Relaxed structures from a DFT study of CH2NC(CH2)N adsorbed on Si-terminated NiSi2(111)

They can include metastable forms and reference structures, such as a clean host or a free molecule. Learned potentials proposed many of the starting structures, and made any amorphous part.

A slab (C3H4N2Ni36Si72), relaxed in rev-vdW-DF2 with the first 54 atoms held:
117
Lattice="11.5344 0 0 -5.7672 9.9891 0 0 0 27.5" pbc="T T F"
Si 0 2.22 6
Si 3.845 2.22 6
Si 7.69 2.22 6
Si -1.922 5.55 6
Si 1.922 5.55 6
Si 5.767 5.55 6
Si -3.845 8.879 6
Si 0 8.879 6
Si 3.845 8.879 6
Ni 1.922 1.11 6.785
Ni 5.767 1.11 6.785
Ni 9.612 1.11 6.785
Ni 0 4.44 6.785
Ni 3.845 4.44 6.785
Ni 7.69 4.44 6.785
Ni -1.922 7.769 6.785
Ni 1.922 7.769 6.785
Ni 5.767 7.769 6.785
Si 0 0 7.57
Si 3.845 0 7.57
Si 7.69 0 7.57
Si -1.922 3.33 7.57
Si 1.922 3.33 7.57
Si 5.767 3.33 7.57
Si -3.845 6.659 7.57
Si 0 6.659 7.57
Si 3.845 6.659 7.57
Si 1.922 1.11 9.139
Si 5.767 1.11 9.139
Si 9.612 1.11 9.139
Si 0 4.44 9.139
Si 3.845 4.44 9.139
Si 7.69 4.44 9.139
Si -1.922 7.769 9.139
Si 1.922 7.769 9.139
Si 5.767 7.769 9.139
Ni 0 0 9.924
Ni 3.845 0 9.924
Ni 7.69 0 9.924
Ni -1.922 3.33 9.924
Ni 1.922 3.33 9.924
Ni 5.767 3.33 9.924
Ni -3.845 6.659 9.924
Ni 0 6.659 9.924
Ni 3.845 6.659 9.924
Si 0 2.22 10.709
Si 3.845 2.22 10.709
Si 7.69 2.22 10.709
Si -1.922 5.55 10.709
Si 1.922 5.55 10.709
Si 5.767 5.55 10.709
Si -3.845 8.879 10.709
Si 0 8.879 10.709
Si 3.845 8.879 10.709
Si -1.888 3.315 12.274
Si 1.958 3.316 12.279
Si 5.798 3.32 12.276
Si 0.035 6.649 12.278
Si -3.814 6.656 12.266
Si 3.876 6.655 12.281
Si -5.738 9.975 12.284
Si -1.886 9.975 12.271
Si 1.959 9.976 12.284
Ni -1.897 5.543 13.031
Ni 0.042 2.21 13.057
Ni 3.881 2.196 13.056
Ni 7.723 2.211 13.054
Ni 1.961 5.541 13.066
Ni 5.806 5.551 13.05
Ni -3.802 8.869 13.063
Ni 0.035 8.862 13.063
Ni 3.876 8.861 13.084
Si 0.029 4.432 13.823
Si 3.887 4.423 13.801
Si 7.725 4.428 13.843
Si 1.959 1.1 13.868
Si 5.811 1.09 13.862
Si 9.65 1.106 13.857
Si -1.885 7.756 13.867
Si 1.957 7.761 13.892
Si 5.813 7.763 13.861
Si 7.752 2.203 15.44
Si -1.925 5.514 15.401
Si 5.85 5.528 15.44
Si -3.772 8.876 15.448
Si 0.053 8.856 15.45
Si 0.072 2.229 15.473
Si 3.92 2.191 15.453
Si 1.986 5.534 15.463
Si 3.919 8.869 15.491
Ni 3.926 4.418 16.055
Ni 0.031 4.47 16.092
Ni 1.994 1.104 16.17
Ni 5.829 1.076 16.168
Ni 9.695 1.11 16.154
Ni 7.733 4.402 16.158
Ni -1.866 7.741 16.179
Ni 2 7.79 16.181
Ni 5.86 7.754 16.157
Si 7.766 0.054 16.916
Si -1.847 3.349 16.908
Si 2.004 3.334 16.945
Si 5.791 3.323 16.899
Si -3.775 6.625 16.903
Si 3.954 6.619 16.885
Si -5.686 9.976 16.903
Si -1.867 9.972 16.927
Si -0.032 6.63 16.997
N 1.191 7.291 18.044
C 1.939 6.251 18.586
C 3.413 6.529 18.725
C 1.975 3.841 18.84
N 1.328 5.111 18.756
H 3.012 3.824 19.223
H 3.567 7.519 19.183
H 3.966 5.762 19.283
H 1.359 3.121 19.401

A slab (C3H4N2Ni36Si72), relaxed in rev-vdW-DF2 with the first 54 atoms held:
117
Lattice="11.5344 0 0 -5.7672 9.9891 0 0 0 27.5" pbc="T T F"
Si 0 2.22 6
Si 3.845 2.22 6
Si 7.69 2.22 6
Si -1.922 5.55 6
Si 1.922 5.55 6
Si 5.767 5.55 6
Si -3.845 8.879 6
Si 0 8.879 6
Si 3.845 8.879 6
Ni 1.922 1.11 6.785
Ni 5.767 1.11 6.785
Ni 9.612 1.11 6.785
Ni 0 4.44 6.785
Ni 3.845 4.44 6.785
Ni 7.69 4.44 6.785
Ni -1.922 7.769 6.785
Ni 1.922 7.769 6.785
Ni 5.767 7.769 6.785
Si 0 0 7.57
Si 3.845 0 7.57
Si 7.69 0 7.57
Si -1.922 3.33 7.57
Si 1.922 3.33 7.57
Si 5.767 3.33 7.57
Si -3.845 6.659 7.57
Si 0 6.659 7.57
Si 3.845 6.659 7.57
Si 1.922 1.11 9.139
Si 5.767 1.11 9.139
Si 9.612 1.11 9.139
Si 0 4.44 9.139
Si 3.845 4.44 9.139
Si 7.69 4.44 9.139
Si -1.922 7.769 9.139
Si 1.922 7.769 9.139
Si 5.767 7.769 9.139
Ni 0 0 9.924
Ni 3.845 0 9.924
Ni 7.69 0 9.924
Ni -1.922 3.33 9.924
Ni 1.922 3.33 9.924
Ni 5.767 3.33 9.924
Ni -3.845 6.659 9.924
Ni 0 6.659 9.924
Ni 3.845 6.659 9.924
Si 0 2.22 10.709
Si 3.845 2.22 10.709
Si 7.69 2.22 10.709
Si -1.922 5.55 10.709
Si 1.922 5.55 10.709
Si 5.767 5.55 10.709
Si -3.845 8.879 10.709
Si 0 8.879 10.709
Si 3.845 8.879 10.709
Si -1.893 3.31 12.288
Si 1.948 3.309 12.276
Si 5.796 3.31 12.274
Si -3.81 6.628 12.283
Si 0.027 6.636 12.283
Si 3.871 6.64 12.275
Si -5.728 9.965 12.264
Si -1.892 9.968 12.275
Si 1.952 9.981 12.262
Ni 3.873 2.197 13.045
Ni 0.043 8.868 13.043
Ni 3.876 8.875 13.035
Ni 0.038 2.177 13.063
Ni 7.712 2.198 13.075
Ni -1.889 5.525 13.093
Ni 1.952 5.529 13.065
Ni 5.796 5.527 13.059
Ni -3.808 8.848 13.061
Si 0.039 4.398 13.846
Si -1.871 7.747 13.841
Si 1.964 7.755 13.822
Si 5.792 7.753 13.812
Si 1.967 1.071 13.877
Si 5.79 1.085 13.876
Si 9.639 1.092 13.866
Si 3.876 4.408 13.851
Si 7.716 4.418 13.871
Si 3.884 2.213 15.421
Si -3.775 8.806 15.443
Si 0.067 8.849 15.417
Si 3.885 8.861 15.407
Si 0.065 2.131 15.451
Si 7.71 2.176 15.467
Si -1.86 5.471 15.519
Si 1.974 5.5 15.459
Si 5.792 5.503 15.453
Ni 0.076 4.33 16.127
Ni -1.809 7.684 16.092
Ni 1.993 7.745 16.108
Ni 5.782 7.743 16.084
Ni 2.013 1.018 16.199
Ni 5.765 1.053 16.197
Ni 9.64 1.077 16.177
Ni 3.885 4.404 16.165
Ni 7.712 4.392 16.172
Si 1.984 3.249 16.904
Si -1.875 3.302 16.922
Si 5.794 3.275 16.914
Si 0.128 6.576 16.903
Si 3.89 6.639 16.876
Si 7.677 6.63 16.901
Si -5.732 9.938 16.886
Si 1.95 9.935 16.902
Si -1.869 9.906 17.054
N -1.663 8.52 18.008
C -3.615 7.178 18.748
C -2.147 7.468 18.763
C 0.015 6.66 18.859
H -4.246 8.065 18.907
H 0.481 7.634 19.095
N -1.355 6.539 19.229
H 0.619 5.841 19.278
H 7.655 6.371 19.443

A slab (C3H4N2Ni36Si72), relaxed in rev-vdW-DF2 with the first 54 atoms held:
117
Lattice="11.5344 0 0 -5.7672 9.9891 0 0 0 27.5" pbc="T T F"
Si 0 2.22 6
Si 3.845 2.22 6
Si 7.69 2.22 6
Si -1.922 5.55 6
Si 1.922 5.55 6
Si 5.767 5.55 6
Si -3.845 8.879 6
Si 0 8.879 6
Si 3.845 8.879 6
Ni 1.922 1.11 6.785
Ni 5.767 1.11 6.785
Ni 9.612 1.11 6.785
Ni 0 4.44 6.785
Ni 3.845 4.44 6.785
Ni 7.69 4.44 6.785
Ni -1.922 7.769 6.785
Ni 1.922 7.769 6.785
Ni 5.767 7.769 6.785
Si 0 0 7.57
Si 3.845 0 7.57
Si 7.69 0 7.57
Si -1.922 3.33 7.57
Si 1.922 3.33 7.57
Si 5.767 3.33 7.57
Si -3.845 6.659 7.57
Si 0 6.659 7.57
Si 3.845 6.659 7.57
Si 1.922 1.11 9.139
Si 5.767 1.11 9.139
Si 9.612 1.11 9.139
Si 0 4.44 9.139
Si 3.845 4.44 9.139
Si 7.69 4.44 9.139
Si -1.922 7.769 9.139
Si 1.922 7.769 9.139
Si 5.767 7.769 9.139
Ni 0 0 9.924
Ni 3.845 0 9.924
Ni 7.69 0 9.924
Ni -1.922 3.33 9.924
Ni 1.922 3.33 9.924
Ni 5.767 3.33 9.924
Ni -3.845 6.659 9.924
Ni 0 6.659 9.924
Ni 3.845 6.659 9.924
Si 0 2.22 10.709
Si 3.845 2.22 10.709
Si 7.69 2.22 10.709
Si -1.922 5.55 10.709
Si 1.922 5.55 10.709
Si 5.767 5.55 10.709
Si -3.845 8.879 10.709
Si 0 8.879 10.709
Si 3.845 8.879 10.709
Si -1.91 3.333 12.29
Si 1.95 3.328 12.273
Si 5.814 3.302 12.257
Si -3.82 6.622 12.277
Si 3.899 6.628 12.278
Si 0.031 6.651 12.282
Si -5.751 9.965 12.28
Si -1.885 9.953 12.273
Si 1.952 9.964 12.284
Ni 0.011 2.213 13.044
Ni 3.896 2.209 13.009
Ni 1.979 5.543 13.038
Ni -3.824 8.833 13.045
Ni 7.712 2.196 13.068
Ni 5.817 5.483 13.096
Ni -1.897 5.561 13.093
Ni 3.882 8.842 13.062
Ni 0.027 8.863 13.071
Si 1.96 1.085 13.683
Si 9.635 1.082 13.831
Si 0.047 4.443 13.803
Si 5.801 7.71 13.841
Si 5.795 1.091 13.887
Si 3.874 4.408 13.891
Si 7.757 4.397 13.942
Si 1.946 7.744 13.869
Si -1.893 7.778 13.937
Si 3.892 2.181 15.344
Si 0.005 2.269 15.432
Si 2.002 5.554 15.436
Si -3.825 8.811 15.439
Si 3.874 8.811 15.443
Si 7.708 2.162 15.482
Si 5.838 5.421 15.492
Si -1.881 5.592 15.523
Si 0.064 8.844 15.473
Ni 1.896 1.073 15.866
Ni 0.075 4.522 16.046
Ni 9.642 1.058 16.107
Ni 5.803 7.63 16.125
Ni 5.745 1.075 16.215
Ni 3.868 4.339 16.229
Ni 1.986 7.752 16.183
Ni 7.82 4.35 16.279
Ni -1.91 7.854 16.295
Si 5.771 9.867 16.777
Si 3.872 6.583 16.904
Si 0.052 6.657 16.943
Si 1.967 9.98 16.926
Si 1.962 3.184 17.027
Si 5.832 3.276 16.963
Si -3.795 6.603 16.954
Si 3.736 0.182 17.065
Si -1.656 3.239 17.055
N 2.531 1.388 17.841
C 1.301 1.373 18.473
N 0.796 2.616 18.47
C 0.541 0.129 18.656
C -0.592 2.995 18.746
H -4.586 9.272 18.942
H 11.199 0.204 19.31
H -0.598 3.953 19.289
H -1.076 2.234 19.377

A slab (C3H4N2Ni36Si72), relaxed in rev-vdW-DF2 with the first 54 atoms held:
117
Lattice="11.5344 0 0 -5.7672 9.9891 0 0 0 27.5" pbc="T T F"
Si 0 2.22 6
Si 3.845 2.22 6
Si 7.69 2.22 6
Si -1.922 5.55 6
Si 1.922 5.55 6
Si 5.767 5.55 6
Si -3.845 8.879 6
Si 0 8.879 6
Si 3.845 8.879 6
Ni 1.922 1.11 6.785
Ni 5.767 1.11 6.785
Ni 9.612 1.11 6.785
Ni 0 4.44 6.785
Ni 3.845 4.44 6.785
Ni 7.69 4.44 6.785
Ni -1.922 7.769 6.785
Ni 1.922 7.769 6.785
Ni 5.767 7.769 6.785
Si 0 0 7.57
Si 3.845 0 7.57
Si 7.69 0 7.57
Si -1.922 3.33 7.57
Si 1.922 3.33 7.57
Si 5.767 3.33 7.57
Si -3.845 6.659 7.57
Si 0 6.659 7.57
Si 3.845 6.659 7.57
Si 1.922 1.11 9.139
Si 5.767 1.11 9.139
Si 9.612 1.11 9.139
Si 0 4.44 9.139
Si 3.845 4.44 9.139
Si 7.69 4.44 9.139
Si -1.922 7.769 9.139
Si 1.922 7.769 9.139
Si 5.767 7.769 9.139
Ni 0 0 9.924
Ni 3.845 0 9.924
Ni 7.69 0 9.924
Ni -1.922 3.33 9.924
Ni 1.922 3.33 9.924
Ni 5.767 3.33 9.924
Ni -3.845 6.659 9.924
Ni 0 6.659 9.924
Ni 3.845 6.659 9.924
Si 0 2.22 10.709
Si 3.845 2.22 10.709
Si 7.69 2.22 10.709
Si -1.922 5.55 10.709
Si 1.922 5.55 10.709
Si 5.767 5.55 10.709
Si -3.845 8.879 10.709
Si 0 8.879 10.709
Si 3.845 8.879 10.709
Si -1.895 3.328 12.273
Si 1.968 3.303 12.257
Si 5.779 3.334 12.29
Si 0.054 6.629 12.278
Si 3.869 6.623 12.277
Si -3.814 6.652 12.282
Si -5.73 9.953 12.273
Si -1.893 9.965 12.284
Si 1.938 9.965 12.28
Ni 0.051 2.21 13.009
Ni 7.7 2.214 13.044
Ni -1.866 5.544 13.038
Ni 3.865 8.834 13.045
Ni 3.866 2.196 13.068
Ni 1.972 5.484 13.096
Ni 5.792 5.562 13.093
Ni 0.037 8.843 13.062
Ni -3.818 8.864 13.071
Si 9.649 1.086 13.683
Si 5.789 1.083 13.831
Si 7.736 4.444 13.803
Si 1.955 7.71 13.841
Si 1.95 1.092 13.887
Si 0.029 4.409 13.891
Si 3.911 4.398 13.941
Si -1.9 7.745 13.869
Si 5.796 7.779 13.938
Si 0.046 2.183 15.344
Si 7.693 2.271 15.432
Si -1.843 5.556 15.436
Si 0.028 8.813 15.443
Si 3.863 8.812 15.439
Si 3.862 2.164 15.482
Si 1.992 5.423 15.492
Si 5.808 5.594 15.523
Si -3.781 8.845 15.473
Ni 9.585 1.075 15.867
Ni 7.764 4.524 16.045
Ni 5.796 1.06 16.107
Ni 1.957 7.631 16.126
Ni 1.899 1.077 16.215
Ni 0.022 4.34 16.228
Ni -1.86 7.753 16.183
Ni 3.974 4.352 16.279
Ni 5.779 7.856 16.295
Si 1.925 9.869 16.778
Si 0.026 6.585 16.904
Si -3.794 6.658 16.943
Si -1.879 9.981 16.926
Si 9.65 3.186 17.027
Si 1.986 3.278 16.963
Si 3.893 6.604 16.955
Si 11.425 0.185 17.065
Si 6.032 3.241 17.055
N 10.219 1.391 17.841
C 8.989 1.376 18.473
N 8.483 2.62 18.47
C 8.228 0.132 18.656
C 7.095 2.999 18.745
H 3.102 9.276 18.944
H 7.352 0.209 19.311
H 7.09 3.957 19.287
H 6.611 2.239 19.377

A slab (C3H4N2Ni36Si72), relaxed in rev-vdW-DF2 with the first 54 atoms held:
117
Lattice="11.5344 0 0 -5.7672 9.9891 0 0 0 27.5" pbc="T T F"
Si 0 2.22 6
Si 3.845 2.22 6
Si 7.69 2.22 6
Si -1.922 5.55 6
Si 1.922 5.55 6
Si 5.767 5.55 6
Si -3.845 8.879 6
Si 0 8.879 6
Si 3.845 8.879 6
Ni 1.922 1.11 6.785
Ni 5.767 1.11 6.785
Ni 9.612 1.11 6.785
Ni 0 4.44 6.785
Ni 3.845 4.44 6.785
Ni 7.69 4.44 6.785
Ni -1.922 7.769 6.785
Ni 1.922 7.769 6.785
Ni 5.767 7.769 6.785
Si 0 0 7.57
Si 3.845 0 7.57
Si 7.69 0 7.57
Si -1.922 3.33 7.57
Si 1.922 3.33 7.57
Si 5.767 3.33 7.57
Si -3.845 6.659 7.57
Si 0 6.659 7.57
Si 3.845 6.659 7.57
Si 1.922 1.11 9.139
Si 5.767 1.11 9.139
Si 9.612 1.11 9.139
Si 0 4.44 9.139
Si 3.845 4.44 9.139
Si 7.69 4.44 9.139
Si -1.922 7.769 9.139
Si 1.922 7.769 9.139
Si 5.767 7.769 9.139
Ni 0 0 9.924
Ni 3.845 0 9.924
Ni 7.69 0 9.924
Ni -1.922 3.33 9.924
Ni 1.922 3.33 9.924
Ni 5.767 3.33 9.924
Ni -3.845 6.659 9.924
Ni 0 6.659 9.924
Ni 3.845 6.659 9.924
Si 0 2.22 10.709
Si 3.845 2.22 10.709
Si 7.69 2.22 10.709
Si -1.922 5.55 10.709
Si 1.922 5.55 10.709
Si 5.767 5.55 10.709
Si -3.845 8.879 10.709
Si 0 8.879 10.709
Si 3.845 8.879 10.709
Si -1.885 3.323 12.27
Si 1.948 3.304 12.268
Si 5.793 3.335 12.261
Si 0.029 6.646 12.276
Si 3.855 6.628 12.287
Si -3.814 6.652 12.281
Si -5.737 9.951 12.279
Si -1.889 9.974 12.276
Si 1.95 9.965 12.28
Ni 3.892 2.218 13.048
Ni 7.707 2.223 13.017
Ni 0.033 2.19 13.058
Ni -1.884 5.535 13.06
Ni 1.922 5.501 13.086
Ni 5.798 5.545 13.077
Ni 3.87 8.834 13.061
Ni -3.805 8.86 13.069
Ni 0.03 8.867 13.066
Si 1.975 1.099 13.813
Si 9.629 1.072 13.762
Si 5.802 1.091 13.852
Si 0.003 4.387 13.921
Si 3.876 4.428 13.87
Si 7.723 4.439 13.862
Si 1.941 7.74 13.862
Si -1.87 7.751 13.876
Si 5.799 7.761 13.884
Si 7.735 2.241 15.333
Si 0.057 2.141 15.435
Si 3.936 2.211 15.424
Si -1.875 5.548 15.445
Si 1.909 5.435 15.476
Si 5.82 5.531 15.469
Si -3.758 8.836 15.455
Si 3.844 8.779 15.506
Si 0.093 8.865 15.501
Ni 9.638 0.999 15.974
Ni 2.044 1.086 16.087
Ni 1.938 7.625 16.122
Ni 5.861 1.135 16.173
Ni 3.89 4.42 16.179
Ni 7.758 4.402 16.188
Ni -1.852 7.75 16.178
Ni 5.847 7.746 16.186
Ni -0.048 4.296 16.276
Si 0.118 0.004 16.873
Si 1.98 3.274 16.901
Si 5.824 3.324 16.921
Si -3.778 6.63 16.915
Si 0.031 6.575 16.917
Si 3.894 6.646 16.925
Si -1.835 9.976 16.887
Si 9.534 3.132 17.034
Si 7.717 0.366 17.214
N 9.103 1.547 17.882
C -0.217 0.675 18.679
H 0.238 1.677 18.717
C 9.836 0.68 18.762
C 2.05 9.597 18.985
H 1.692 8.564 19.087
N 3.445 9.701 19.347
H 0.222 0.02 19.442
H 7.168 0.268 19.594
